Relaxed structures: Rb2Cd2F4BrCl

In Rb2Cd2F4BrCl, every Rb atom was replaced by Na, K or Cs. Each began in the structure of Rb2Cd2F4BrCl, and the atoms and the lattice relaxed within its symmetry.

Rb2Cd2F4BrCl (I4mm), relaxed in vdW-DF3-opt2 (Quantum ESPRESSO):
{"group": "I4mm", "cell": {"a": 6.02, "c": 13.035}, "sites": [["Br", "2a", 0, 0, 0.3905], ["Cd", "2a", 0, 0, 0.1927], ["Cd", "2a", 0, 0, 0.7006], ["Cl", "2a", 0, 0, 0.8909], ["F", "8c", 0.2484, 0.2484, 0.6413], ["Rb", "4b", 0, 0.5, 0.003]]}

Rb2Cd2F4BrCl (I4mm), relaxed in WC (SIESTA):
{"group": "I4mm", "cell": {"a": 5.986, "c": 13.038}, "sites": [["Br", "2a", 0, 0, 0.3903], ["Cd", "2a", 0, 0, 0.1934], ["Cd", "2a", 0, 0, 0.7004], ["Cl", "2a", 0, 0, 0.8897], ["F", "8c", 0.2486, 0.2486, 0.6406], ["Rb", "4b", 0, 0.5, 0.0049]]}

Na2Cd2F4BrCl (I4mm), relaxed in PBEsol (our DFT code):
{"group": "I4mm", "cell": {"a": 5.717, "c": 12.08}, "sites": [["Br", "2a", 0, 0, 0.4038], ["Cd", "2a", 0, 0, 0.1949], ["Cd", "2a", 0, 0, 0.701], ["Cl", "2a", 0, 0, 0.9008], ["F", "8c", 0.2487, 0.2487, 0.6246], ["Na", "4b", 0, 0.5, 0.0237]]}

Na2Cd2F4BrCl (I4mm), relaxed in vdW-DF3-opt2 (Quantum ESPRESSO):
{"group": "I4mm", "cell": {"a": 5.724, "c": 12.219}, "sites": [["Br", "2a", 0, 0, 0.4041], ["Cd", "2a", 0, 0, 0.196], ["Cd", "2a", 0, 0, 0.7032], ["Cl", "2a", 0, 0, 0.9026], ["F", "8c", 0.2482, 0.2482, 0.6236], ["Na", "4b", 0, 0.5, 0.023]]}

Na2Cd2F4BrCl (I4mm), relaxed in r2SCAN+D4 (our DFT code):
{"group": "I4mm", "cell": {"a": 5.709, "c": 12.045}, "sites": [["Br", "2a", 0, 0, 0.4037], ["Cd", "2a", 0, 0, 0.1927], ["Cd", "2a", 0, 0, 0.7012], ["Cl", "2a", 0, 0, 0.9036], ["F", "8c", 0.248, 0.248, 0.6244], ["Na", "4b", 0, 0.5, 0.0237]]}

Na2Cd2F4BrCl (I4mm), relaxed in WC (SIESTA):
{"group": "I4mm", "cell": {"a": 5.741, "c": 12.021}, "sites": [["Br", "2a", 0, 0, 0.4052], ["Cd", "2a", 0, 0, 0.194], ["Cd", "2a", 0, 0, 0.702], ["Cl", "2a", 0, 0, 0.9043], ["F", "8c", 0.2481, 0.2481, 0.6236], ["Na", "4b", 0, 0.5, 0.0231]]}

K2Cd2F4BrCl (I4mm), relaxed in PBEsol (our DFT code):
{"group": "I4mm", "cell": {"a": 5.927, "c": 12.419}, "sites": [["Br", "2a", 0, 0, 0.3979], ["Cd", "2a", 0, 0, 0.1921], ["Cd", "2a", 0, 0, 0.6988], ["Cl", "2a", 0, 0, 0.8962], ["F", "8c", 0.2487, 0.2487, 0.6369], ["K", "4b", 0, 0.5, 0.0066]]}

K2Cd2F4BrCl (I4mm), relaxed in vdW-DF3-opt2 (Quantum ESPRESSO):
{"group": "I4mm", "cell": {"a": 5.96, "c": 12.384}, "sites": [["Br", "2a", 0, 0, 0.3994], ["Cd", "2a", 0, 0, 0.1912], ["Cd", "2a", 0, 0, 0.7002], ["Cl", "2a", 0, 0, 0.9004], ["F", "8c", 0.2481, 0.2481, 0.6359], ["K", "4b", 0, 0.5, 0.0057]]}

K2Cd2F4BrCl (I4mm), relaxed in r2SCAN+D4 (our DFT code):
{"group": "I4mm", "cell": {"a": 5.992, "c": 12.069}, "sites": [["Br", "2a", 0, 0, 0.4001], ["Cd", "2a", 0, 0, 0.1855], ["Cd", "2a", 0, 0, 0.696], ["Cl", "2a", 0, 0, 0.9027], ["F", "8c", 0.2481, 0.2481, 0.6381], ["K", "4b", 0, 0.5, 0.0047]]}

K2Cd2F4BrCl (I4mm), relaxed in WC (SIESTA):
{"group": "I4mm", "cell": {"a": 5.962, "c": 12.279}, "sites": [["Br", "2a", 0, 0, 0.4], ["Cd", "2a", 0, 0, 0.1906], ["Cd", "2a", 0, 0, 0.6988], ["Cl", "2a", 0, 0, 0.9001], ["F", "8c", 0.2484, 0.2484, 0.6356], ["K", "4b", 0, 0.5, 0.0072]]}

Cs2Cd2F4BrCl (I4mm), relaxed in PBEsol (our DFT code):
{"group": "I4mm", "cell": {"a": 5.974, "c": 14.2}, "sites": [["Br", "2a", 0, 0, 0.3757], ["Cd", "2a", 0, 0, 0.1965], ["Cd", "2a", 0, 0, 0.7025], ["Cl", "2a", 0, 0, 0.8747], ["Cs", "4b", 0, 0.5, 0.0038], ["F", "8c", 0.2487, 0.2487, 0.6473]]}

Cs2Cd2F4BrCl (I4mm), relaxed in vdW-DF3-opt2 (Quantum ESPRESSO):
{"group": "I4mm", "cell": {"a": 6.022, "c": 14.224}, "sites": [["Br", "2a", 0, 0, 0.3765], ["Cd", "2a", 0, 0, 0.1959], ["Cd", "2a", 0, 0, 0.703], ["Cl", "2a", 0, 0, 0.8767], ["Cs", "4b", 0, 0.5, 0.0036], ["F", "8c", 0.2484, 0.2484, 0.6467]]}

Cs2Cd2F4BrCl (I4mm), relaxed in r2SCAN+D4 (our DFT code):
{"group": "I4mm", "cell": {"a": 5.982, "c": 14.369}, "sites": [["Br", "2a", 0, 0, 0.3737], ["Cd", "2a", 0, 0, 0.195], ["Cd", "2a", 0, 0, 0.7019], ["Cl", "2a", 0, 0, 0.8738], ["Cs", "4b", 0, 0.5, 0.004], ["F", "8c", 0.2486, 0.2486, 0.6484]]}

Cs2Cd2F4BrCl (I4mm), relaxed in WC (SIESTA):
{"group": "I4mm", "cell": {"a": 5.987, "c": 14.093}, "sites": [["Br", "2a", 0, 0, 0.3778], ["Cd", "2a", 0, 0, 0.1962], ["Cd", "2a", 0, 0, 0.7028], ["Cl", "2a", 0, 0, 0.8775], ["Cs", "4b", 0, 0.5, 0.0047], ["F", "8c", 0.2485, 0.2485, 0.6456]]}

Cs2Cd2F4BrCl (I4mm), held on the lattice of Rb2Cd2F4BrCl, relaxed in r2SCAN (our DFT code):
{"group": "I4mm", "cell": {"a": 6.005, "c": 13.114}, "sites": [["Br", "2a", 0, 0, 0.3818], ["Cd", "2a", 0, 0, 0.1883], ["Cd", "2a", 0, 0, 0.6996], ["Cl", "2a", 0, 0, 0.8862], ["Cs", "4b", 0, 0.5, 0.4978], ["F", "8c", 0.2479, 0.2479, 0.6486]]}

Cs2Cd2F4BrCl (I4mm), held on the lattice of Rb2Cd2F4BrCl, relaxed in PBEsol (our DFT code):
{"group": "I4mm", "cell": {"a": 5.96, "c": 13.139}, "sites": [["Br", "2a", 0, 0, 0.3829], ["Cd", "2a", 0, 0, 0.1916], ["Cd", "2a", 0, 0, 0.7016], ["Cl", "2a", 0, 0, 0.8858], ["Cs", "4b", 0, 0.5, 0.4981], ["F", "8c", 0.248, 0.248, 0.647]]}

Cs2Cd2F4BrCl (I4mm), held on the lattice of Rb2Cd2F4BrCl, relaxed in vdW-DF3-opt2 (Quantum ESPRESSO):
{"group": "I4mm", "cell": {"a": 6.021, "c": 13.027}, "sites": [["Br", "2a", 0, 0, 0.3845], ["Cd", "2a", 0, 0, 0.1899], ["Cd", "2a", 0, 0, 0.7017], ["Cl", "2a", 0, 0, 0.8894], ["Cs", "4b", 0, 0.5, 0.497], ["F", "8c", 0.2476, 0.2476, 0.6466]]}

Cs2Cd2F4BrCl (I4mm), held on the lattice of Rb2Cd2F4BrCl, relaxed in r2SCAN+D4 (our DFT code):
{"group": "I4mm", "cell": {"a": 6.003, "c": 12.973}, "sites": [["Br", "2a", 0, 0, 0.3826], ["Cd", "2a", 0, 0, 0.1873], ["Cd", "2a", 0, 0, 0.6995], ["Cl", "2a", 0, 0, 0.8879], ["Cs", "4b", 0, 0.5, 0.497], ["F", "8c", 0.2478, 0.2478, 0.6487]]}

Cs2Cd2F4BrCl (I4mm), held on the lattice of Rb2Cd2F4BrCl, relaxed in WC (SIESTA):
{"group": "I4mm", "cell": {"a": 5.986, "c": 13.034}, "sites": [["Br", "2a", 0, 0, 0.385], ["Cd", "2a", 0, 0, 0.191], ["Cd", "2a", 0, 0, 0.702], ["Cl", "2a", 0, 0, 0.8891], ["Cs", "4b", 0, 0.5, 0.4988], ["F", "8c", 0.2478, 0.2478, 0.6454]]}
